Relaxed structures from a DFT study of HCl adsorbed on fluorinated anatase TiO2(001), with 4.7 terminal F per nm²

They can include metastable forms and reference structures, such as a clean host or a free molecule. Learned potentials proposed many of the starting structures, and made any amorphous part.

A slab (ClF12HO66Ti36), relaxed in r2SCAN+rVV10 with the first 57 atoms held:
116
Lattice="11.3252 0 0 0 11.3252 0 0 0 27" pbc="T T F"
F 3.768 4.335 5.008
F 7.544 4.325 5
F 11.319 4.337 5.009
F 3.769 6.906 5.009
F 7.546 6.896 5.016
F 11.319 6.907 5.008
O 3.77 1.609 5.82
O 7.545 1.607 5.821
O 11.318 1.609 5.819
O 3.769 9.633 5.819
O 7.543 9.63 5.817
O 11.322 9.633 5.818
Ti 3.769 3.296 6.407
Ti 7.545 3.295 6.405
Ti 11.319 3.296 6.407
Ti 3.769 7.946 6.407
Ti 7.545 7.944 6.408
Ti 11.32 7.946 6.406
Ti 3.769 11.283 6.59
Ti 7.544 11.28 6.59
Ti 11.319 11.283 6.589
O 1.882 3.5 6.858
O 5.658 3.503 6.857
O 9.432 3.503 6.857
O 1.882 7.74 6.858
O 5.657 7.74 6.858
O 9.433 7.743 6.859
O 1.882 11.284 6.949
O 5.657 11.283 6.949
O 9.432 11.28 6.949
O 3.77 3.715 8.383
O 7.545 3.715 8.383
O 11.32 3.714 8.383
O 3.77 7.529 8.384
O 7.545 7.529 8.384
O 11.32 7.528 8.384
O 3.769 11.283 8.504
O 7.545 11.282 8.504
O 11.319 11.285 8.504
Ti 1.884 3.74 8.813
Ti 5.659 3.74 8.813
Ti 9.433 3.74 8.813
Ti 1.882 7.504 8.814
Ti 5.657 7.505 8.814
Ti 9.433 7.505 8.814
Ti 1.882 11.285 8.899
Ti 5.657 11.286 8.899
Ti 9.432 11.286 8.899
O 1.883 5.622 9.229
O 5.657 5.622 9.229
O 9.433 5.622 9.229
O 1.882 1.847 9.27
O 5.657 1.847 9.27
O 9.431 1.847 9.27
O 1.881 9.396 9.271
O 5.657 9.396 9.271
O 9.433 9.396 9.272
O 1.883 3.742 10.804
O 5.653 3.741 10.805
O 9.437 3.741 10.805
O 1.882 7.501 10.846
O 5.664 7.501 10.846
O 9.427 7.501 10.846
O 1.882 11.286 10.856
O 5.654 11.287 10.857
O 9.436 11.288 10.858
Ti 1.882 1.866 11.198
Ti 5.652 1.866 11.203
Ti 9.437 1.866 11.203
Ti 1.883 5.626 11.263
Ti 5.659 5.626 11.262
Ti 9.431 5.626 11.262
Ti 1.882 9.372 11.282
Ti 5.66 9.372 11.281
Ti 9.431 9.372 11.281
O 3.768 1.862 11.605
O 7.544 1.864 11.594
O 11.321 1.862 11.604
O 3.771 5.602 11.687
O 7.545 5.588 11.69
O 11.319 5.601 11.687
O 3.771 9.396 11.708
O 7.545 9.41 11.708
O 11.319 9.397 11.709
O 1.882 1.872 13.146
O 5.654 1.877 13.155
O 9.435 1.877 13.155
O 1.883 5.414 13.215
O 5.659 5.427 13.219
O 9.432 5.424 13.219
O 1.882 9.6 13.24
O 5.66 9.589 13.241
O 9.43 9.591 13.241
Ti 0.002 1.859 13.521
Ti 3.761 1.859 13.522
Ti 7.544 1.864 13.502
Ti 3.774 5.212 13.664
Ti 7.545 5.205 13.671
Ti 11.317 5.21 13.664
Ti 3.773 9.817 13.684
Ti 7.545 9.83 13.69
Ti 11.317 9.818 13.684
O 3.786 0.184 14.24
O 7.544 0.201 14.249
O 11.305 0.186 14.242
O 3.778 3.535 14.261
O 7.544 3.524 14.268
O 11.314 3.533 14.263
F 0.012 6.242 15.073
F 3.752 6.241 15.074
F 7.546 6.258 15.06
F 3.767 8.813 15.11
F 7.545 8.833 15.12
F 11.322 8.814 15.11
Cl 1.909 1.882 16.474
H 1.908 3.164 16.513
